Relaxed structures: P213 CoSi(100) on Pnnm Pd2B(010)

3 cells of CoSi(100) on 4 of Pd2B(010), with [011] along [001]; the film is strained by +1.4% and +1.3% in the plane and −0.7% along its normal. The learned potential PET-MAD placed the film on the substrate, for up to three pairs of terminations. DFT then relaxed up to 6 Å on each side of the interface, with the rest of the substrate held and the rest of the film rigid, and the same atoms of each slab alone.

The interface (20 B, 36 Co, 40 Pd and 36 Si atoms), relaxed in r2SCAN+rVV10:
132
Lattice="-6.2736 0 0 -3.1368 -9.4032 0 0 0 38.4" pbc="T T F"
Pd -7.844 -5.846 6.861
Pd -4.707 -5.846 6.861
Pd -4.707 -1.144 6.861
Pd -1.571 -1.144 6.861
B -6.275 -9.386 7.482
B -3.138 -9.386 7.482
B -6.275 -4.685 7.482
B -3.138 -4.685 7.482
Pd -7.843 -8.211 8.242
Pd -4.707 -8.211 8.242
Pd -4.707 -3.51 8.242
Pd -1.57 -3.51 8.242
Pd -6.274 -5.874 9.302
Pd -3.138 -5.874 9.302
Pd -6.274 -1.173 9.302
Pd -3.138 -1.173 9.302
B -7.845 -7.06 10.044
B -4.708 -7.06 10.044
B -4.708 -2.358 10.044
B -1.571 -2.358 10.044
Pd -6.276 -8.209 10.851
Pd -3.139 -8.209 10.851
Pd -6.276 -3.507 10.851
Pd -3.139 -3.507 10.851
Pd -7.842 -5.863 11.815
Pd -4.705 -5.863 11.815
Pd -4.705 -1.161 11.815
Pd -1.568 -1.161 11.815
B -6.274 -4.702 12.614
B -3.137 -4.702 12.614
B -3.137 0 12.614
B 0 0 12.614
Pd -7.833 -8.264 13.418
Pd -4.702 -8.245 13.376
Pd -4.712 -3.551 13.395
Pd -1.576 -3.559 13.432
Pd -3.12 -5.911 14.345
Pd -3.154 -1.225 14.344
Pd -6.295 -5.915 14.353
Pd -6.293 -1.217 14.371
B -4.717 -7.022 15.112
B -7.781 -7.114 15.209
B -4.725 -2.381 15.172
B -1.621 -2.331 15.204
Pd -3.154 -8.219 15.847
Pd -6.16 -8.304 15.916
Pd -6.342 -3.499 15.942
Pd -3.173 -3.51 15.944
Pd -7.981 -5.704 16.82
Pd -4.952 -5.922 16.917
Pd -4.564 -1.13 16.911
Pd -1.516 -1.215 17.083
B -6.137 -0.026 17.532
B -6.528 -4.537 17.778
B -3.403 -5.175 18.025
Pd -7.765 -8.046 18.072
B -3.014 -0.069 18.106
Pd -4.785 -3.518 18.241
Pd -4.402 -8.229 18.49
Pd -2.043 -3.65 18.561
Co -3.267 -5.922 19.857
Si -2.295 -1.704 19.939
Co -6.423 -9.052 20.018
Si -5.487 -4.949 20.025
Co -6.421 -2.716 20.118
Si -8.646 -8.115 20.166
Si -4.93 -7.376 20.733
Si -4.924 -1.166 20.712
Si -1.776 -4.358 20.819
Co -7.062 -6.529 20.889
Co -3.921 -3.374 20.869
Co -0.802 -0.194 20.917
Si -3.937 -5.251 22.148
Co -6.154 -4.308 22.143
Co -3.042 -1.139 22.115
Si -7.077 -8.391 22.21
Co -3.054 -7.378 22.167
Si -0.826 -2.123 22.162
Si -4.546 -8.963 22.994
Co -5.507 -6.731 23.041
Si -7.668 -5.839 22.998
Co -2.381 -3.603 23.018
Si -4.542 -2.69 22.959
Co -5.515 -0.464 23.043
Co -6.429 -8.973 24.308
Co -3.293 -5.828 24.298
Si -5.511 -4.849 24.35
Co -6.431 -2.701 24.289
Si -2.381 -1.721 24.341
Si -8.658 -7.987 24.357
Si -4.935 -7.408 25.155
Co -7.087 -6.496 25.202
Si -1.799 -4.274 25.155
Co -3.951 -3.362 25.202
Si -4.935 -1.139 25.155
Co -0.814 -0.227 25.202
Si -7.101 -8.385 26.511
Co -3.054 -7.401 26.464
Si -3.964 -5.251 26.511
Co -6.191 -4.266 26.464
Si -0.827 -2.116 26.511
Co -3.054 -1.132 26.464
Si -4.54 -8.965 27.317
Si -7.677 -5.83 27.317
Si -4.54 -2.696 27.317
Co -5.519 -6.737 27.359
Co -2.383 -3.603 27.359
Co -5.519 -0.468 27.359
Co -6.425 -8.959 28.602
Co -3.288 -5.825 28.602
Co -6.425 -2.69 28.602
Si -8.654 -7.993 28.679
Si -5.517 -4.859 28.679
Si -2.38 -1.724 28.679
Si -4.94 -7.402 29.482
Co -7.114 -6.493 29.473
Si -1.803 -4.267 29.482
Co -3.978 -3.359 29.473
Si -4.94 -1.133 29.482
Co -0.841 -0.224 29.473
Co -3.024 -7.383 30.75
Co -6.16 -4.249 30.75
Co -3.024 -1.114 30.75
Si -7.092 -8.373 30.971
Si -3.955 -5.238 30.971
Si -0.818 -2.104 30.971
Co -5.562 -6.771 31.536
Co -2.425 -3.637 31.536
Co -5.561 -0.502 31.536
Si -4.576 -8.893 31.603
Si -7.713 -5.759 31.603
Si -4.576 -2.624 31.603

The strained slab of P213 CoSi(100) alone (36 Co and 36 Si atoms), relaxed in r2SCAN+rVV10:
72
Lattice="-6.2736 0 0 -3.1368 -9.4032 0 0 0 25.6" pbc="T T F"
Si -8.579 -8.059 7.04
Si -5.442 -4.925 7.04
Si -2.305 -1.79 7.04
Co -6.455 -9.043 7.079
Co -3.318 -5.909 7.079
Co -6.455 -2.774 7.079
Si -4.937 -7.437 7.65
Si -1.8 -4.302 7.65
Si -4.937 -1.168 7.65
Co -7.074 -6.492 7.847
Co -3.937 -3.358 7.847
Co -0.8 -0.223 7.847
Si -7.1 -8.405 9.146
Co -3.047 -7.441 9.126
Si -3.964 -5.271 9.146
Co -6.184 -4.307 9.126
Si -0.827 -2.136 9.146
Co -3.047 -1.173 9.126
Si -4.561 -8.979 9.942
Si -7.698 -5.844 9.942
Si -4.561 -2.71 9.942
Co -5.532 -6.755 9.991
Co -2.395 -3.62 9.991
Co -5.532 -0.486 9.991
Co -6.45 -8.984 11.269
Si -8.671 -8.006 11.315
Co -3.313 -5.85 11.269
Si -5.535 -4.871 11.315
Co -6.45 -2.715 11.269
Si -2.398 -1.737 11.315
Si -4.954 -7.424 12.119
Si -1.817 -4.29 12.119
Si -4.954 -1.155 12.119
Co -7.106 -6.512 12.167
Co -3.969 -3.378 12.167
Co -0.832 -0.243 12.167
Co -3.073 -7.417 13.428
Co -6.21 -4.282 13.428
Co -3.073 -1.148 13.428
Si -7.119 -8.401 13.476
Si -3.982 -5.267 13.476
Si -0.846 -2.132 13.476
Si -4.559 -8.981 14.282
Co -5.538 -6.753 14.324
Si -7.695 -5.846 14.282
Co -2.401 -3.619 14.324
Si -4.559 -2.712 14.282
Co -5.538 -0.484 14.324
Co -6.443 -8.975 15.567
Si -8.672 -8.009 15.643
Co -3.306 -5.841 15.567
Si -5.535 -4.875 15.643
Co -6.443 -2.706 15.567
Si -2.398 -1.74 15.643
Si -4.958 -7.418 16.446
Co -7.133 -6.509 16.438
Si -1.821 -4.283 16.446
Co -3.996 -3.375 16.438
Si -4.958 -1.149 16.446
Co -0.859 -0.24 16.438
Co -3.042 -7.399 17.714
Co -6.179 -4.265 17.714
Co -3.042 -1.13 17.714
Si -7.11 -8.389 17.935
Si -3.973 -5.254 17.935
Si -0.837 -2.12 17.935
Co -5.58 -6.787 18.501
Co -2.443 -3.653 18.501
Co -5.58 -0.518 18.501
Si -4.594 -8.909 18.567
Si -7.731 -5.775 18.567
Si -4.594 -2.64 18.567
